Relaxed structures: CsCaP

In CsCaP, every Ca atom was replaced by Mg, Sr or Ba. Each began in the structure of CsCaP, and the atoms and the lattice relaxed within its symmetry.

CsCaP (P4/nmm), relaxed in HSE06 (VASP):
{"group": "P4/nmm", "origin": 2, "cell": {"a": 5.093, "c": 8.106}, "sites": [["Ca", "2a", 0.25, 0.75, 0], ["Cs", "2c", 0.25, 0.25, 0.6268], ["P", "2c", 0.25, 0.25, 0.1728]]}

CsCaP (P4/nmm), relaxed in PBEsol (GPAW):
{"group": "P4/nmm", "origin": 2, "cell": {"a": 5.035, "c": 7.951}, "sites": [["Ca", "2a", 0.25, 0.75, 0], ["Cs", "2c", 0.25, 0.25, 0.6256], ["P", "2c", 0.25, 0.25, 0.1752]]}

CsCaP (P4/nmm), relaxed in LDA (VASP):
{"group": "P4/nmm", "origin": 2, "cell": {"a": 4.953, "c": 7.827}, "sites": [["Ca", "2a", 0.25, 0.75, 0], ["Cs", "2c", 0.25, 0.25, 0.6245], ["P", "2c", 0.25, 0.25, 0.1769]]}

CsCaP (P4/nmm), relaxed in r2SCAN+D4 (VASP):
{"group": "P4/nmm", "origin": 2, "cell": {"a": 5.074, "c": 8.087}, "sites": [["Ca", "2a", 0.25, 0.75, 0], ["Cs", "2c", 0.25, 0.25, 0.6252], ["P", "2c", 0.25, 0.25, 0.1731]]}

CsCaP (P4/nmm), relaxed in mBEEF (VASP):
{"group": "P4/nmm", "origin": 2, "cell": {"a": 5.119, "c": 8.224}, "sites": [["Ca", "2a", 0.25, 0.75, 0], ["Cs", "2c", 0.25, 0.25, 0.6261], ["P", "2c", 0.25, 0.25, 0.1717]]}

CsMgP (P4/nmm), relaxed in HSE06 (VASP):
{"group": "P4/nmm", "origin": 2, "cell": {"a": 4.508, "c": 8.719}, "sites": [["Cs", "2c", 0.25, 0.25, 0.6545], ["Mg", "2a", 0.25, 0.75, 0], ["P", "2c", 0.25, 0.25, 0.1576]]}

CsMgP (P4/nmm), relaxed in PBEsol (GPAW):
{"group": "P4/nmm", "origin": 2, "cell": {"a": 4.49, "c": 8.392}, "sites": [["Cs", "2c", 0.25, 0.25, 0.6458], ["Mg", "2a", 0.25, 0.75, 0], ["P", "2c", 0.25, 0.25, 0.165]]}

CsMgP (P4/nmm), relaxed in r2SCAN+D4 (VASP):
{"group": "P4/nmm", "origin": 2, "cell": {"a": 4.503, "c": 8.548}, "sites": [["Cs", "2c", 0.25, 0.25, 0.6452], ["Mg", "2a", 0.25, 0.75, 0], ["P", "2c", 0.25, 0.25, 0.1597]]}

CsMgP (P4/nmm), relaxed in mBEEF (VASP):
{"group": "P4/nmm", "origin": 2, "cell": {"a": 4.498, "c": 8.922}, "sites": [["Cs", "2c", 0.25, 0.25, 0.657], ["Mg", "2a", 0.25, 0.75, 0], ["P", "2c", 0.25, 0.25, 0.1525]]}

CsSrP (P4/nmm), relaxed in HSE06 (VASP):
{"group": "P4/nmm", "origin": 2, "cell": {"a": 5.382, "c": 8.101}, "sites": [["Cs", "2c", 0.25, 0.25, 0.6179], ["P", "2c", 0.25, 0.25, 0.1802], ["Sr", "2a", 0.25, 0.75, 0]]}

CsSrP (P4/nmm), relaxed in PBEsol (GPAW):
{"group": "P4/nmm", "origin": 2, "cell": {"a": 5.312, "c": 7.981}, "sites": [["Cs", "2c", 0.25, 0.25, 0.6184], ["P", "2c", 0.25, 0.25, 0.1836], ["Sr", "2a", 0.25, 0.75, 0]]}

CsSrP (P4/nmm), relaxed in r2SCAN+D4 (VASP):
{"group": "P4/nmm", "origin": 2, "cell": {"a": 5.36, "c": 8.102}, "sites": [["Cs", "2c", 0.25, 0.25, 0.6183], ["P", "2c", 0.25, 0.25, 0.1812], ["Sr", "2a", 0.25, 0.75, 0]]}

CsSrP (P4/nmm), relaxed in mBEEF (VASP):
{"group": "P4/nmm", "origin": 2, "cell": {"a": 5.399, "c": 8.175}, "sites": [["Cs", "2c", 0.25, 0.25, 0.6166], ["P", "2c", 0.25, 0.25, 0.1787], ["Sr", "2a", 0.25, 0.75, 0]]}

CsBaP (P4/nmm), unstable to distortion according to a learned potential, relaxed in HSE06 (VASP):
{"group": "P4/nmm", "origin": 2, "cell": {"a": 5.633, "c": 8.16}, "sites": [["Ba", "2a", 0.25, 0.75, 0], ["Cs", "2c", 0.25, 0.25, 0.6124], ["P", "2c", 0.25, 0.25, 0.1886]]}

CsBaP (P4/nmm), unstable to distortion according to a learned potential, relaxed in PBEsol (GPAW):
{"group": "P4/nmm", "origin": 2, "cell": {"a": 5.526, "c": 8.077}, "sites": [["Ba", "2a", 0.25, 0.75, 0], ["Cs", "2c", 0.25, 0.25, 0.616], ["P", "2c", 0.25, 0.25, 0.1954]]}

CsBaP (P4/nmm), unstable to distortion according to a learned potential, relaxed in LDA (VASP):
{"group": "P4/nmm", "origin": 2, "cell": {"a": 5.381, "c": 7.976}, "sites": [["Ba", "2a", 0.25, 0.75, 0], ["Cs", "2c", 0.25, 0.25, 0.6205], ["P", "2c", 0.25, 0.25, 0.2016]]}

CsBaP (P4/nmm), unstable to distortion according to a learned potential, relaxed in r2SCAN+D4 (VASP):
{"group": "P4/nmm", "origin": 2, "cell": {"a": 5.59, "c": 8.164}, "sites": [["Ba", "2a", 0.25, 0.75, 0], ["Cs", "2c", 0.25, 0.25, 0.6162], ["P", "2c", 0.25, 0.25, 0.1922]]}

CsBaP (P4/nmm), unstable to distortion according to a learned potential, relaxed in mBEEF (VASP):
{"group": "P4/nmm", "origin": 2, "cell": {"a": 5.637, "c": 8.229}, "sites": [["Ba", "2a", 0.25, 0.75, 0], ["Cs", "2c", 0.25, 0.25, 0.6116], ["P", "2c", 0.25, 0.25, 0.1879]]}

CsSrP (P4/nmm), held on the lattice of CsCaP, relaxed in HSE06 (VASP):
{"group": "P4/nmm", "origin": 2, "cell": {"a": 5.093, "c": 8.107}, "sites": [["Cs", "2c", 0.25, 0.25, 0.6191], ["P", "2c", 0.25, 0.25, 0.1946], ["Sr", "2a", 0.25, 0.75, 0]]}

CsSrP (P4/nmm), held on the lattice of CsCaP, relaxed in PBEsol (GPAW):
{"group": "P4/nmm", "origin": 2, "cell": {"a": 5.034, "c": 7.952}, "sites": [["Cs", "2c", 0.25, 0.25, 0.62], ["P", "2c", 0.25, 0.25, 0.1983], ["Sr", "2a", 0.25, 0.75, 0]]}

CsSrP (P4/nmm), held on the lattice of CsCaP, relaxed in r2SCAN (VASP):
{"group": "P4/nmm", "origin": 2, "cell": {"a": 5.09, "c": 8.112}, "sites": [["Cs", "2c", 0.25, 0.25, 0.6191], ["P", "2c", 0.25, 0.25, 0.1946], ["Sr", "2a", 0.25, 0.75, 0]]}

CsSrP (P4/nmm), held on the lattice of CsCaP, relaxed in r2SCAN+D4 (VASP):
{"group": "P4/nmm", "origin": 2, "cell": {"a": 5.074, "c": 8.087}, "sites": [["Cs", "2c", 0.25, 0.25, 0.6192], ["P", "2c", 0.25, 0.25, 0.1955], ["Sr", "2a", 0.25, 0.75, 0]]}

CsSrP (P4/nmm), held on the lattice of CsCaP, relaxed in mBEEF (VASP):
{"group": "P4/nmm", "origin": 2, "cell": {"a": 5.119, "c": 8.223}, "sites": [["Cs", "2c", 0.25, 0.25, 0.6178], ["P", "2c", 0.25, 0.25, 0.1918], ["Sr", "2a", 0.25, 0.75, 0]]}
